Relaxed structures from a DFT study of interstitial Pt in Pt2Si (I4/mmm)

They can include metastable forms and reference structures, such as a clean host or a free molecule. Learned potentials proposed many of the starting structures, and made any amorphous part.

A periodic cell (64 Pt and 32 Si atoms), relaxed in r2SCAN:
96
Lattice="0 0 -11.9184 -7.8876 7.8876 5.9592 7.8876 7.8876 -5.9592" pbc="T T T"
Si 5.916 5.916 -14.898
Pt 3.944 5.916 -13.408
Pt 5.916 7.888 -13.408
Pt 3.944 9.86 -13.408
Si 3.944 3.944 -11.918
Si 3.944 7.888 -11.918
Pt 0 1.972 -10.429
Pt 1.972 3.944 -10.429
Pt 0 5.916 -10.429
Pt 3.944 5.916 -10.429
Pt 1.972 7.888 -10.429
Pt 5.916 7.888 -10.429
Pt 0 9.86 -10.429
Pt 3.944 9.86 -10.429
Pt 1.972 11.831 -10.429
Pt 0 13.803 -10.429
Si -1.972 1.972 -8.939
Si 1.972 1.972 -8.939
Si -1.972 5.916 -8.939
Si 1.972 5.916 -8.939
Si 5.916 5.916 -8.939
Si -1.972 9.86 -8.939
Si 1.972 9.86 -8.939
Pt 0 1.972 -7.449
Pt -1.972 3.944 -7.449
Pt 1.972 3.944 -7.449
Pt -3.944 5.916 -7.449
Pt 0 5.916 -7.449
Pt 3.944 5.916 -7.449
Pt -1.972 7.888 -7.449
Pt 1.972 7.888 -7.449
Pt 5.916 7.888 -7.449
Pt -3.944 9.86 -7.449
Pt 0 9.86 -7.449
Pt 3.944 9.86 -7.449
Pt -1.972 11.831 -7.449
Pt 1.972 11.831 -7.449
Pt 0 13.803 -7.449
Si 0 0 -5.959
Si -3.944 3.944 -5.959
Si 0 3.944 -5.959
Si 3.944 3.944 -5.959
Si -3.944 7.888 -5.959
Si 0 7.888 -5.959
Si 3.944 7.888 -5.959
Si 0 11.831 -5.959
Pt 0 1.972 -4.469
Pt -1.972 3.944 -4.469
Pt 1.972 3.944 -4.469
Pt -3.944 5.916 -4.469
Pt 0 5.916 -4.469
Pt 3.944 5.916 -4.469
Pt -5.916 7.888 -4.469
Pt -1.972 7.888 -4.469
Pt 1.972 7.888 -4.469
Pt 5.916 7.888 -4.469
Pt -3.944 9.86 -4.469
Pt 0 9.86 -4.469
Pt 3.944 9.86 -4.469
Pt -1.972 11.831 -4.469
Pt 1.972 11.831 -4.469
Pt 0 13.803 -4.469
Si -1.972 1.972 -2.98
Si 1.972 1.972 -2.98
Si -5.916 5.916 -2.98
Si -1.972 5.916 -2.98
Si 1.972 5.916 -2.98
Si -1.972 9.86 -2.98
Si 1.972 9.86 -2.98
Pt 0 1.972 -1.49
Pt -1.972 3.944 -1.49
Pt 1.972 3.944 -1.49
Pt -3.944 5.916 -1.49
Pt 0 5.916 -1.49
Pt -5.916 7.888 -1.49
Pt -1.972 7.888 -1.49
Pt 1.972 7.888 -1.49
Pt -3.944 9.86 -1.49
Pt 0 9.86 -1.49
Pt -1.972 11.831 -1.49
Pt 1.972 11.831 -1.49
Pt 0 13.803 -1.49
Si 0 0 0
Si -3.944 3.944 0
Si 0 3.944 0
Si -3.944 7.888 0
Si 0 7.888 0
Si 0 11.831 0
Pt -1.972 3.944 1.49
Pt -3.944 5.916 1.49
Pt -5.916 7.888 1.49
Pt -1.972 7.888 1.49
Pt -3.944 9.86 1.49
Pt -1.972 11.831 1.49
Si -5.916 5.916 2.98
Pt -5.916 7.888 4.469

A periodic cell (65 Pt and 32 Si atoms), relaxed in r2SCAN:
97
Lattice="0 0 -11.9184 -7.8876 7.8876 5.9592 7.8876 7.8876 -5.9592" pbc="T T T"
Si 5.996 5.997 -14.9
Si 5.987 9.78 -14.9
Pt 1.989 3.97 -13.415
Pt 3.966 5.925 -13.414
Pt 1.976 7.888 -13.409
Pt 3.963 9.854 -13.411
Pt 1.989 11.809 -13.416
Pt 5.884 7.892 -13.142
Si 3.945 3.947 -11.922
Si 3.877 7.889 -11.874
Pt 0.002 2.002 -10.675
Pt 0.002 13.773 -10.703
Pt -1.966 3.923 -10.429
Pt 1.966 3.925 -10.431
Pt -0.001 5.911 -10.432
Pt 3.92 5.9 -10.426
Pt -1.956 7.889 -10.409
Pt 1.952 7.889 -10.408
Pt -0.001 9.865 -10.432
Pt 3.919 9.878 -10.426
Pt -1.965 11.856 -10.428
Pt 1.965 11.853 -10.43
Pt 5.882 7.89 -10.335
Si 1.899 1.9 -8.941
Si -1.956 5.882 -8.941
Si 1.954 5.881 -8.941
Si 5.869 5.871 -8.941
Si -1.956 9.897 -8.941
Si 1.954 9.897 -8.941
Si 1.89 13.877 -8.941
Pt -0.018 15.754 -8.941
Pt -1.966 3.923 -7.454
Pt 1.966 3.925 -7.452
Pt -3.92 5.9 -7.455
Pt -0.001 5.911 -7.45
Pt 3.92 5.9 -7.456
Pt -1.956 7.889 -7.473
Pt 1.953 7.889 -7.474
Pt 5.882 7.89 -7.547
Pt -3.92 9.879 -7.456
Pt -0.001 9.865 -7.45
Pt 3.919 9.878 -7.457
Pt -1.964 11.855 -7.454
Pt 1.965 11.853 -7.452
Pt 0.002 2.002 -7.207
Pt 0.002 13.773 -7.18
Si -3.945 3.945 -5.961
Si 3.945 3.947 -5.96
Si -3.883 7.889 -6.004
Si -0.001 7.888 -5.961
Si 3.877 7.889 -6.008
Si -0.001 4.006 -5.92
Si 0 11.765 -5.915
Si 0.002 0.004 -5.765
Pt -5.887 7.892 -4.72
Pt 5.884 7.892 -4.74
Pt -1.99 3.969 -4.468
Pt 1.989 3.97 -4.468
Pt -3.967 5.923 -4.469
Pt 0 5.933 -4.45
Pt 3.966 5.925 -4.469
Pt -1.978 7.888 -4.473
Pt 1.976 7.888 -4.473
Pt -3.964 9.855 -4.471
Pt 3.963 9.854 -4.471
Pt -1.989 11.809 -4.467
Pt 1.989 11.809 -4.466
Pt 0 2.008 -4.382
Pt -0.001 9.841 -4.448
Pt 0 13.772 -4.376
Si -2.018 2.022 -2.982
Si 2.019 2.021 -2.982
Si -2.008 5.934 -2.982
Si 2.007 5.934 -2.982
Si -2.008 9.843 -2.982
Si 2.008 9.843 -2.982
Pt 0.001 2.008 -1.582
Pt 0.001 13.772 -1.588
Pt -1.99 3.969 -1.496
Pt -3.967 5.923 -1.495
Pt 0 5.933 -1.514
Pt -1.978 7.888 -1.491
Pt -0.001 9.841 -1.515
Pt -3.964 9.856 -1.492
Pt -1.989 11.809 -1.497
Pt -5.887 7.892 -1.245
Si 0.002 0.004 -0.199
Si -3.945 3.945 -0.002
Si -0.001 4.006 -0.044
Si -3.883 7.889 0.04
Si -0.001 7.888 -0.002
Si -0.001 11.765 -0.049
Pt -3.92 5.9 1.492
Pt -3.92 9.879 1.492
Pt -5.882 7.89 1.578
Si -5.868 5.872 2.977
Pt -5.882 7.89 4.376

A periodic cell (65 Pt and 32 Si atoms), relaxed in r2SCAN:
97
Lattice="0 0 -11.9184 -7.8876 7.8876 5.9592 7.8876 7.8876 -5.9592" pbc="T T T"
Pt 5.912 7.911 -16.331
Pt 3.944 5.887 -13.43
Pt 5.905 7.882 -13.4
Pt 1.996 11.868 -13.393
Pt 3.779 9.68 -13.242
Si 0.076 3.933 -11.956
Si -0.019 0.031 -11.876
Si 3.931 7.786 -11.875
Si 3.985 11.748 -11.897
Si 0.023 11.832 -11.925
Pt 0.031 5.916 -10.491
Pt 0.005 1.979 -10.388
Pt 1.989 3.93 -10.424
Pt 3.973 5.877 -10.426
Pt -1.971 7.878 -10.427
Pt 1.98 7.882 -10.426
Pt 5.919 7.868 -10.437
Pt 3.95 9.829 -10.374
Pt 0.009 9.859 -10.436
Pt 1.992 11.829 -10.444
Pt -0.002 13.803 -10.421
Si -1.902 5.894 -8.969
Si 2.058 5.919 -8.976
Si -1.967 9.87 -8.953
Si -1.932 1.998 -8.856
Si 1.966 1.967 -8.919
Si 5.919 9.768 -8.89
Si 1.98 9.873 -8.945
Si -1.973 13.798 -8.94
Si 1.968 13.803 -8.937
Pt -3.176 3.931 -8.412
Pt -4.1 6.316 -7.719
Pt 0.134 6.046 -7.627
Pt 1.968 3.95 -7.456
Pt -1.926 7.948 -7.479
Pt 2.056 7.935 -7.464
Pt -3.955 9.857 -7.465
Pt 0.033 9.871 -7.458
Pt -1.962 11.819 -7.462
Pt 1.973 11.836 -7.466
Pt 0 13.799 -7.463
Pt -0.003 1.99 -7.434
Pt 3.963 5.91 -7.425
Pt 5.914 7.868 -7.402
Pt 3.961 9.868 -7.438
Pt -2.037 5.305 -6.342
Si -0.003 0.012 -5.99
Si 3.942 3.942 -5.966
Si -0.075 3.954 -6.049
Si 0.049 7.883 -5.986
Si -3.936 11.801 -5.975
Si 0.005 11.812 -5.965
Si 3.912 11.819 -5.993
Si -3.998 7.891 -5.944
Si 3.952 7.911 -5.919
Pt -0.015 1.973 -4.51
Pt 1.938 3.949 -4.534
Pt -0.022 5.917 -4.456
Pt 3.945 5.911 -4.471
Pt -5.92 7.885 -4.451
Pt -1.978 7.881 -4.49
Pt 1.976 7.885 -4.461
Pt -3.945 9.849 -4.465
Pt 0.006 9.841 -4.469
Pt -1.963 11.809 -4.474
Pt 1.957 11.826 -4.467
Pt -0.025 13.799 -4.517
Pt -3.942 5.903 -4.384
Pt 3.947 9.884 -4.446
Pt -1.972 3.873 -4.178
Si 1.933 2.002 -3.026
Si 1.953 5.894 -3.009
Si -1.964 9.845 -2.99
Si 1.971 9.83 -2.952
Si -1.955 13.79 -2.967
Si 1.853 13.834 -3.028
Si -1.977 5.947 -2.926
Pt -0.045 2.008 -1.485
Pt -1.978 3.942 -1.478
Pt 1.981 3.934 -1.528
Pt -3.943 5.917 -1.471
Pt -0.019 5.892 -1.49
Pt 1.908 7.791 -1.475
Pt -5.899 7.871 -1.493
Pt -1.972 7.899 -1.474
Pt -3.942 9.862 -1.494
Pt 0.009 9.855 -1.49
Pt -1.962 11.816 -1.485
Pt -0.011 13.812 -1.463
Si -3.946 7.904 -0.002
Si -0.01 7.89 0.003
Pt -1.915 3.962 1.222
Pt -3.954 5.915 1.392
Pt -5.935 7.896 1.459
Pt -3.951 9.866 1.482
Pt -1.966 11.829 1.478
Pt -6.051 8.017 4.453
